Relaxed structures from a DFT study of an O vacancy holding one H in amorphous In-Sn-Zn oxide (In:Sn:Zn = 3:1:2)

They can include metastable forms and reference structures, such as a clean host or a free molecule. Learned potentials proposed many of the starting structures, and made any amorphous part.

A periodic cell (HIn30O84Sn10Zn20, charge -1), relaxed in HSE06:
145
Lattice="12.2943 0 0 0 12.2943 0 0 0 12.2943" pbc="T T T"
O 1.611 0.279 0.06
O 10.88 1.359 0.176
O 6.836 11.018 0.205
In 10.906 5.169 0.268
O 0.787 5.075 0.56
In 4.915 6.547 0.724
O 7.877 1.91 0.78
O 5.685 4.653 0.809
O 9.027 8.511 0.828
O 3.421 2.933 0.859
In 5.44 9.618 0.942
O 3.335 10.055 0.893
Zn 8.974 10.46 0.883
In 3.418 12.197 0.897
Zn 1.558 3.315 1.035
In 7.739 4.025 1.047
In 11.09 8.314 1.225
O 11.153 10.392 1.208
Zn 6.827 0.406 1.442
Zn 1.503 6.567 1.539
O 10.056 3.756 1.59
O 1.004 8.511 1.573
O 4.965 0.906 1.835
O 6.061 7.911 1.938
O 3.386 6.688 2.032
Zn 8.038 7.644 2.144
In 10.881 1.942 2.213
O 11.102 6.436 2.155
O 8.132 5.7 2.301
In 4.66 3.09 2.464
O 11.978 0.228 2.695
O 0.596 2.834 2.675
O 9.014 11.141 2.701
In 2.182 9.731 2.855
O 2.656 11.765 2.93
O 6.625 3.561 2.989
O 5.462 10.45 2.976
Zn 9.872 5.047 3.058
In 11.123 10.735 3.361
O 6.886 0.593 3.541
O 1.371 6.133 3.545
In 1.345 0.99 3.646
O 10.52 8.697 3.711
In 4.741 0.048 3.802
O 9.632 1.705 3.88
O 3.277 1.85 3.9
O 3.841 4.479 3.875
Zn 0.757 4.286 4.001
In 6.998 5.533 4.07
Sn 3.315 6.489 4.056
In 11.878 7.133 4.061
O 7.713 7.696 4.13
O 3.394 8.625 4.104
In 5.861 8.752 4.115
Sn 8.295 11.808 4.401
In 7.535 2.45 4.487
O 11.282 5.093 4.481
O 0.654 10.079 4.47
O 5.302 6.663 4.567
O 8.71 4.314 4.692
O 10.184 11.55 5.136
O 0.198 1.252 5.414
O 5.474 2.287 5.351
Sn 3.621 3.187 5.433
In 9.065 8.631 5.411
O 7.545 10.27 5.372
O 4.277 11.545 5.62
Sn 10.489 1.2 5.672
O 1.719 3.987 5.672
H 6.643 4.552 5.716
Zn 3.598 9.609 5.794
O 0.303 7.525 5.942
O 8.264 1.03 5.951
Sn 10.111 4.812 6.087
O 3.012 6.613 6.063
O 9.443 6.671 6.262
O 5.312 8.857 6.272
Sn 0.409 9.519 6.449
O 10.563 2.97 6.6
O 10.664 9.247 6.622
Zn 0.888 2.583 6.692
O 2.846 1.846 6.818
Zn 6.142 3.422 6.839
In 4.938 6.651 6.84
O 4.387 4.302 7.042
Zn 1.337 6.004 6.98
O 2.329 10.422 6.987
Sn 3.331 12.276 7.207
O 11.658 5.356 7.392
O 8.038 8.473 7.404
In 6.691 10.014 7.395
O 10.305 0.56 7.621
Sn 7.745 6.5 7.614
Zn 11.071 7.36 7.555
Zn 10.136 10.804 7.628
O 12.166 11.059 7.806
O 8.989 4.734 8.031
In 8.376 1.071 8.207
O 6.904 2.534 8.295
O 0.722 8.514 8.275
O 8.325 11.155 8.39
O 4.932 12.264 8.365
Zn 12.088 0.629 8.461
O 0.328 2.518 8.495
Zn 3.159 3.929 8.476
In 10.973 3.805 8.696
O 2.018 5.394 8.822
O 4.852 7.288 8.817
O 2.202 0.007 8.942
In 1.327 10.308 9.183
O 10.428 7.624 9.304
O 6.014 10.088 9.447
In 5.539 1.53 9.686
O 7.537 6.327 9.676
O 9.393 2.483 9.784
O 3.656 2.614 9.815
In 7.919 4.159 9.871
Zn 4.355 10.984 9.93
Zn 6.233 8.028 10.037
In 3.344 7.459 10.121
O 7.342 0.52 10.198
Zn 12.068 8.039 10.204
O 3.02 9.625 10.197
O 0.064 0.636 10.374
Sn 7.686 10.804 10.435
Sn 2.189 1.191 10.589
O 11.571 4.337 10.649
O 7.889 8.864 10.689
O 6.275 3.219 10.782
In 1.36 5.154 10.803
In 9.13 7.248 10.867
O 1.481 7.364 11.018
O 0.311 9.97 11.025
O 4.069 0.31 11.118
Zn 11.848 2.419 11.097
O 1.463 2.923 11.324
O 3.523 5.59 11.327
O 9.37 11.456 11.43
In 8.972 1.26 11.485
In 4.458 3.787 11.562
O 4.994 8.083 11.633
O 8.806 5.018 11.697
O 11.028 7.117 11.8
Zn 1.872 9.207 12.035
In 11.899 11.705 12.072

A periodic cell (HIn30O84Sn10Zn20, charge +1), relaxed in r2SCAN:
145
Lattice="12.2943 0 0 0 12.2943 0 0 0 12.2943" pbc="T T T"
O 1.653 0.283 0.011
O 10.941 1.368 0.147
In 11.01 5.157 0.18
O 6.956 10.933 0.194
O 0.836 5.047 0.54
In 4.861 6.544 0.719
O 3.482 2.913 0.773
O 8.985 8.462 0.808
In 3.465 12.202 0.842
O 5.733 4.676 0.859
In 5.47 9.588 0.929
O 3.353 10.037 0.866
Zn 8.979 10.492 0.887
O 8.119 1.787 0.992
Zn 1.627 3.3 1.02
In 7.769 3.93 1.03
In 11.138 8.354 1.233
O 11.103 10.425 1.2
Zn 6.919 0.341 1.493
O 10.103 3.782 1.512
Zn 1.461 6.545 1.541
O 1.014 8.513 1.538
O 5.049 0.886 1.775
O 3.336 6.721 2.048
O 6.055 7.856 1.986
O 11.215 6.449 2.1
In 10.853 1.964 2.189
Zn 8.035 7.635 2.193
In 4.69 3.086 2.403
O 8.208 5.651 2.354
O 11.951 0.285 2.74
O 0.639 2.858 2.67
O 8.963 11.119 2.731
In 2.187 9.752 2.799
Zn 9.972 5.13 2.898
O 5.506 10.448 2.941
O 2.667 11.806 2.891
O 6.677 3.559 3
In 11.113 10.762 3.349
O 6.868 0.563 3.591
In 1.378 1.039 3.644
O 1.313 6.057 3.57
O 10.5 8.68 3.646
In 4.719 0.023 3.735
O 3.946 4.521 3.846
O 3.403 1.885 3.912
O 9.682 2.064 3.966
Zn 0.71 4.237 4.048
In 6.89 5.539 3.977
Sn 3.271 6.486 4.05
In 11.854 7.117 4.087
O 7.704 7.65 4.124
O 3.404 8.631 4.063
In 5.848 8.77 4.132
O 0.648 10.15 4.421
In 7.556 2.403 4.493
O 11.06 5.03 4.478
Sn 8.242 11.73 4.472
O 5.303 6.667 4.686
O 10.195 11.633 5.092
O 0.222 1.396 5.426
In 9.058 8.571 5.381
O 7.518 10.167 5.414
O 5.649 2.501 5.477
Sn 3.77 3.261 5.455
O 7.941 4.408 5.485
O 4.253 11.535 5.568
Sn 10.508 1.268 5.67
O 1.808 4.007 5.684
Zn 3.479 9.65 5.712
O 0.332 7.62 5.907
O 8.253 0.967 5.961
O 2.906 6.647 6.037
Sn 9.927 4.813 6.143
O 5.195 8.939 6.263
O 9.674 6.765 6.361
Sn 0.346 9.595 6.401
O 10.573 9.315 6.597
O 10.257 2.971 6.716
O 3.003 1.874 6.791
Zn 1.107 2.552 6.771
In 4.815 6.86 6.813
Zn 6.409 3.612 6.883
O 4.694 4.59 6.907
Zn 1.497 5.638 6.978
O 2.287 10.398 6.988
O 7.58 8.135 7.232
Sn 3.413 12.277 7.207
O 11.774 5.228 7.323
In 6.601 10.021 7.437
O 10.318 0.568 7.621
Zn 11.541 7.204 7.574
Zn 10.119 10.871 7.58
O 12.16 11.073 7.791
In 8.393 1.1 8.2
O 9.049 4.87 8.162
Sn 8.691 6.907 8.246
O 8.302 11.086 8.324
O 5.056 12.159 8.323
Zn 12.109 0.63 8.434
O 6.949 2.628 8.4
O 0.561 8.506 8.358
O 0.344 2.495 8.467
In 10.981 3.749 8.695
Zn 3.947 4.389 8.747
O 2.312 5.444 8.835
O 4.909 7.307 8.781
O 2.262 0.001 8.902
O 10.337 7.373 9.207
In 1.333 10.318 9.166
O 6.045 10.026 9.532
H 5.338 4.64 9.603
In 5.592 1.451 9.765
O 9.424 2.516 9.803
O 3.77 2.574 9.828
O 7.514 6.327 9.796
In 7.834 4.133 9.907
Zn 4.378 10.902 9.946
Zn 6.27 8.011 10.022
In 3.337 7.392 10.064
O 7.433 0.482 10.158
Zn 12.041 8.05 10.23
O 3.019 9.559 10.154
O 0.112 0.626 10.329
O 8.121 8.814 10.369
Sn 7.774 10.768 10.411
Sn 2.259 1.216 10.543
O 11.649 4.353 10.595
In 1.461 5.094 10.771
O 1.472 7.321 10.997
O 0.311 9.942 11.017
O 4.147 0.227 11.078
Zn 11.901 2.409 11.08
O 6.545 2.969 11.136
O 1.5 2.929 11.294
In 8.996 7.211 11.291
O 3.556 5.623 11.43
O 9.452 11.446 11.411
In 8.996 1.272 11.496
In 4.626 3.817 11.504
O 5.092 8.088 11.623
O 8.839 5.069 11.754
O 11.049 7.186 11.756
Zn 1.902 9.164 11.998
In 11.906 11.708 12.021

A periodic cell (HIn30O84Sn10Zn20, charge +1), relaxed in HSE06:
145
Lattice="12.2943 0 0 0 12.2943 0 0 0 12.2943" pbc="T T T"
O 1.661 0.293 0.028
O 10.932 1.358 0.15
In 11.018 5.165 0.159
O 6.922 10.935 0.195
O 0.836 5.054 0.529
In 4.861 6.544 0.724
O 3.514 2.975 0.794
O 5.78 4.712 0.82
O 9.002 8.449 0.813
In 3.461 12.177 0.85
In 5.467 9.585 0.941
O 3.362 10.033 0.88
Zn 8.976 10.48 0.885
O 8.081 1.82 0.95
Zn 1.644 3.314 1.02
In 7.78 3.957 1.034
In 11.146 8.357 1.228
O 11.114 10.422 1.197
Zn 6.894 0.367 1.48
O 10.133 3.785 1.496
O 1.022 8.523 1.545
Zn 1.462 6.547 1.552
O 5.018 0.874 1.795
O 6.055 7.86 1.979
O 11.24 6.467 2.097
O 3.347 6.697 2.059
In 10.878 1.975 2.188
Zn 8.03 7.62 2.185
In 4.681 3.072 2.437
O 8.222 5.64 2.379
O 11.954 0.287 2.729
O 0.654 2.854 2.673
O 8.961 11.108 2.734
In 2.184 9.745 2.816
Zn 10.006 5.134 2.879
O 2.659 11.793 2.9
O 6.66 3.568 2.999
O 5.491 10.425 2.965
In 11.108 10.77 3.342
O 6.866 0.553 3.591
In 1.373 1.03 3.641
O 1.317 6.066 3.58
In 4.711 0.001 3.742
O 10.511 8.681 3.654
O 3.397 1.873 3.923
O 9.681 2.063 3.947
O 3.913 4.505 3.86
In 6.912 5.537 3.995
Zn 0.721 4.241 4.053
Sn 3.273 6.473 4.052
In 11.865 7.128 4.09
O 7.697 7.656 4.127
O 3.391 8.618 4.074
In 5.84 8.743 4.128
O 0.635 10.162 4.422
In 7.551 2.4 4.475
O 11.066 5.053 4.481
Sn 8.245 11.73 4.466
O 5.304 6.643 4.685
O 10.191 11.656 5.068
O 0.202 1.388 5.405
In 9.069 8.565 5.37
O 7.555 10.173 5.43
O 5.644 2.518 5.453
Sn 3.759 3.25 5.462
O 7.963 4.4 5.47
O 4.25 11.549 5.586
Sn 10.493 1.276 5.657
O 1.806 3.991 5.696
Zn 3.5 9.659 5.722
O 8.254 0.975 5.941
O 0.328 7.654 5.899
O 2.905 6.628 6.029
Sn 9.941 4.815 6.137
O 5.215 8.922 6.253
O 9.665 6.758 6.358
Sn 0.335 9.615 6.396
O 10.57 9.328 6.58
O 10.286 2.983 6.691
O 2.994 1.858 6.782
Zn 1.092 2.521 6.76
In 4.793 6.849 6.812
Zn 6.397 3.593 6.88
O 4.681 4.575 6.907
Zn 1.504 5.608 6.994
O 2.278 10.411 6.98
O 7.596 8.109 7.241
Sn 3.405 12.278 7.22
O 11.76 5.245 7.328
In 6.642 9.973 7.431
O 10.297 0.575 7.605
Zn 11.53 7.228 7.561
Zn 10.115 10.871 7.582
O 12.158 11.078 7.788
In 8.381 1.086 8.196
O 9.058 4.856 8.157
Sn 8.699 6.877 8.239
O 8.299 11.079 8.335
O 5.025 12.199 8.347
O 6.963 2.617 8.389
O 0.539 8.528 8.355
Zn 12.073 0.627 8.46
O 0.313 2.488 8.455
In 10.984 3.756 8.691
Zn 3.935 4.373 8.752
O 2.299 5.419 8.847
O 4.892 7.305 8.772
O 2.262 -0.001 8.916
O 10.311 7.392 9.206
In 1.332 10.319 9.159
O 6.045 10.033 9.499
H 5.332 4.649 9.611
In 5.591 1.466 9.765
O 9.424 2.517 9.813
O 7.534 6.317 9.788
O 3.772 2.566 9.853
In 7.848 4.125 9.911
Zn 4.373 10.914 9.931
Zn 6.264 8.004 10.021
O 7.425 0.481 10.149
In 3.357 7.399 10.091
O 3.018 9.559 10.141
Zn 12.056 8.059 10.229
O 0.128 0.621 10.346
O 8.08 8.823 10.419
Sn 7.749 10.773 10.413
Sn 2.273 1.208 10.558
O 11.66 4.347 10.589
In 1.475 5.09 10.776
O 1.486 7.321 10.987
O 0.326 9.964 11.017
O 4.133 0.224 11.096
Zn 11.911 2.403 11.08
O 6.534 2.976 11.098
O 1.511 2.918 11.3
In 9.011 7.225 11.274
O 3.56 5.625 11.43
O 9.41 11.445 11.417
In 8.994 1.265 11.492
In 4.645 3.834 11.508
O 5.079 8.083 11.63
O 8.852 5.088 11.758
O 11.052 7.194 11.753
Zn 1.906 9.169 11.994
In 11.933 11.718 12.043

A periodic cell (HIn30O84Sn10Zn20, charge +1), relaxed in r2SCAN:
145
Lattice="12.2943 0 0 0 12.2943 0 0 0 12.2943" pbc="T T T"
O 6.893 10.905 0.031
O 1.654 0.202 0.062
O 10.903 1.351 0.19
In 10.987 5.179 0.252
O 0.843 5.062 0.645
In 4.908 6.489 0.704
O 9.034 8.465 0.744
O 7.958 1.887 0.799
In 5.496 9.556 0.842
Zn 8.943 10.467 0.815
O 3.464 2.756 0.882
O 5.696 4.572 0.874
O 3.397 10.033 0.874
In 3.533 12.215 0.854
Zn 1.633 3.287 1.077
In 7.79 3.97 1.078
In 11.16 8.377 1.189
O 10.998 10.449 1.268
Zn 7.009 0.306 1.514
O 10.129 3.777 1.584
Zn 1.531 6.605 1.57
O 1.012 8.559 1.605
O 5.151 0.819 1.806
O 6.126 7.853 1.888
O 11.201 6.506 2.11
O 3.405 6.735 2.054
Zn 8.079 7.634 2.128
In 10.878 1.942 2.232
O 8.251 5.679 2.306
In 4.782 3.037 2.448
O 8.473 11.521 2.39
O 12.053 0.239 2.617
O 0.65 2.822 2.706
In 2.331 9.692 2.818
O 5.486 10.389 2.9
O 2.707 11.762 2.884
Zn 9.986 5.157 2.96
O 6.736 3.559 3.058
In 11.335 10.742 3.377
In 1.435 0.994 3.617
O 1.392 6.149 3.598
O 10.568 8.754 3.684
O 3.819 4.426 3.83
In 4.719 12.202 3.757
O 6.686 0.697 3.95
O 3.483 1.785 3.923
O 9.627 1.861 3.92
Zn 0.764 4.313 3.952
In 7.044 5.541 4.018
Sn 3.374 6.427 4.09
In 11.938 7.199 4.09
O 7.8 7.692 4.082
In 5.898 8.723 4.051
O 3.413 8.554 4.157
Sn 8.219 11.831 4.338
O 11.219 5.123 4.434
O 5.384 6.642 4.488
O 0.764 10.124 4.475
In 7.497 2.501 4.725
O 10.142 11.567 4.915
O 8.391 4.405 5.184
O 7.587 10.245 5.332
O 0.206 1.108 5.362
Sn 3.642 3.16 5.442
In 9.106 8.638 5.389
Sn 10.49 1.189 5.647
O 5.651 2.988 5.636
O 1.708 3.97 5.616
O 4.238 11.427 5.612
Zn 3.582 9.496 5.845
O 8.368 1.028 6.04
O 0.48 7.606 5.968
Sn 10.151 4.82 6.113
O 3.24 6.397 6.159
O 5.354 8.863 6.201
O 9.725 6.771 6.318
Sn 0.426 9.599 6.442
Zn 0.806 2.539 6.521
O 10.784 2.987 6.571
O 10.67 9.322 6.622
O 2.792 1.729 6.682
In 5.407 6.782 6.844
H 3.666 5.064 7.009
Zn 1.466 5.925 6.958
Zn 6.119 4.134 7.139
O 2.331 10.274 7.07
O 7.729 8.241 7.204
Sn 3.325 12.204 7.197
O 3.951 4.146 7.29
In 6.68 10.075 7.344
O 11.821 5.342 7.356
O 10.426 0.601 7.63
Zn 11.429 7.322 7.611
Zn 10.197 10.863 7.679
O 12.214 11.069 7.834
O 9.196 4.76 8.082
Sn 8.622 6.762 8.12
In 8.436 1.158 8.207
O 6.956 2.751 8.283
O 8.368 11.118 8.311
O 4.975 12.257 8.3
Zn 12.236 0.679 8.441
O 0.637 2.628 8.452
O 0.533 8.466 8.476
Zn 2.51 3.576 8.563
In 11.135 3.815 8.716
O 4.891 7.402 8.757
O 2.025 5.459 8.905
O 2.192 12.284 8.923
O 10.183 7.347 9.203
In 1.325 10.296 9.249
O 6.036 10.095 9.395
In 5.563 1.564 9.581
O 7.5 6.241 9.714
O 3.623 2.548 9.826
O 9.476 2.509 9.765
In 7.907 4.106 9.859
Zn 4.391 10.948 9.925
In 3.354 7.368 10.04
Zn 6.237 8.055 9.983
O 7.407 0.547 10.082
O 3.04 9.588 10.183
Zn 12.109 8.016 10.282
O 0.094 0.694 10.358
O 8.001 8.815 10.415
Sn 7.73 10.795 10.358
Sn 2.226 1.148 10.624
O 11.65 4.341 10.672
O 6.309 3.13 10.848
In 1.441 5.169 10.904
O 4.123 0.252 11.081
O 1.564 7.369 11.126
O 0.305 9.954 11.109
Zn 11.887 2.434 11.19
In 9.031 7.213 11.162
O 1.501 2.914 11.376
O 3.591 5.545 11.373
O 9.436 11.444 11.351
In 9 1.247 11.459
In 4.471 3.695 11.575
O 5.046 8.031 11.591
O 8.855 5.065 11.739
O 11.089 7.173 11.725
Zn 1.973 9.201 12.024
In 11.902 11.721 12.1

A periodic cell (HIn30O84Sn10Zn20, charge +1), relaxed in HSE06:
145
Lattice="12.2943 0 0 0 12.2943 0 0 0 12.2943" pbc="T T T"
O 6.837 10.91 0.01
O 1.659 0.223 0.105
O 10.894 1.343 0.189
In 10.996 5.189 0.219
O 0.845 5.074 0.611
O 7.925 1.917 0.75
In 4.91 6.487 0.724
O 5.729 4.596 0.85
O 9.041 8.466 0.756
Zn 8.948 10.472 0.815
O 3.492 2.826 0.889
In 5.494 9.556 0.86
O 3.4 10.017 0.9
In 3.529 12.177 0.874
Zn 1.645 3.304 1.065
In 7.798 3.989 1.075
In 11.155 8.377 1.207
O 11.008 10.447 1.279
Zn 6.983 0.324 1.476
O 10.156 3.782 1.548
Zn 1.517 6.6 1.589
O 1.016 8.568 1.613
O 5.121 0.809 1.827
O 6.128 7.858 1.879
O 11.235 6.51 2.107
O 3.402 6.704 2.061
Zn 8.074 7.617 2.124
In 10.899 1.953 2.225
O 8.261 5.665 2.33
O 8.42 11.527 2.372
In 4.778 3.04 2.465
O 12.056 0.238 2.603
O 0.659 2.822 2.695
In 2.332 9.68 2.84
Zn 10.019 5.153 2.929
O 5.467 10.366 2.93
O 2.7 11.744 2.904
O 6.724 3.562 3.056
In 11.353 10.742 3.386
In 1.43 0.992 3.604
O 1.394 6.15 3.614
O 10.59 8.748 3.687
O 3.808 4.41 3.843
In 4.712 12.191 3.772
O 3.469 1.775 3.928
O 9.645 1.902 3.9
O 6.673 0.688 3.97
Zn 0.763 4.309 3.961
In 7.054 5.539 4.035
Sn 3.378 6.412 4.092
In 11.944 7.194 4.108
O 7.801 7.696 4.085
In 5.898 8.697 4.055
O 3.397 8.537 4.171
Sn 8.201 11.822 4.319
O 11.209 5.131 4.438
O 5.383 6.632 4.446
O 0.758 10.124 4.495
In 7.482 2.496 4.715
O 10.125 11.6 4.856
O 8.37 4.396 5.204
O 0.179 1.121 5.325
O 7.615 10.248 5.339
Sn 3.634 3.141 5.444
In 9.116 8.631 5.385
Sn 10.473 1.202 5.623
O 5.638 2.975 5.623
O 1.708 3.951 5.62
O 4.242 11.439 5.635
Zn 3.606 9.506 5.85
O 8.374 1.036 6.015
O 0.476 7.615 5.977
Sn 10.138 4.814 6.107
O 3.25 6.37 6.149
O 5.377 8.842 6.203
O 9.722 6.763 6.314
Zn 0.794 2.519 6.508
Sn 0.427 9.6 6.458
O 10.76 2.989 6.561
O 10.676 9.346 6.592
O 2.777 1.706 6.675
In 5.374 6.762 6.86
H 3.661 5.016 7.027
Zn 1.474 5.888 6.961
Zn 6.128 4.128 7.118
O 2.33 10.281 7.068
O 7.79 8.26 7.215
Sn 3.318 12.201 7.213
O 3.943 4.103 7.288
O 11.803 5.337 7.338
In 6.716 10.045 7.341
O 10.414 0.597 7.601
Zn 11.437 7.316 7.605
Zn 10.193 10.863 7.674
O 12.218 11.069 7.841
O 9.205 4.767 8.085
Sn 8.638 6.76 8.114
In 8.441 1.157 8.193
O 4.949 0 8.324
O 6.981 2.747 8.262
O 8.365 11.125 8.318
O 0.599 2.595 8.435
Zn 12.204 0.669 8.467
O 0.517 8.495 8.471
Zn 2.505 3.514 8.567
In 11.149 3.829 8.704
O 4.877 7.41 8.771
O 1.974 5.37 8.886
O 2.207 12.274 8.946
O 10.185 7.353 9.198
In 1.326 10.304 9.256
O 6.038 10.107 9.37
In 5.579 1.6 9.547
O 7.524 6.249 9.699
O 9.472 2.509 9.767
O 3.633 2.527 9.85
In 7.926 4.114 9.85
Zn 4.395 10.973 9.926
Zn 6.248 8.055 9.98
O 7.398 0.558 10.065
In 3.405 7.426 10.114
O 3.038 9.611 10.198
Zn 12.118 8.035 10.289
O 0.118 0.672 10.383
O 7.992 8.834 10.439
Sn 7.704 10.81 10.357
Sn 2.242 1.131 10.652
O 11.656 4.33 10.66
O 6.297 3.173 10.792
In 1.463 5.171 10.888
O 4.096 0.237 11.124
O 1.576 7.371 11.099
O 0.314 9.98 11.118
Zn 11.9 2.422 11.182
In 9.041 7.236 11.152
In 8.997 1.25 11.449
O 1.512 2.9 11.371
O 3.599 5.553 11.367
O 9.383 11.451 11.361
In 4.488 3.715 11.572
O 5.051 8.024 11.608
O 8.861 5.095 11.739
O 11.085 7.192 11.731
Zn 1.956 9.21 12.041
In 11.936 11.736 12.146
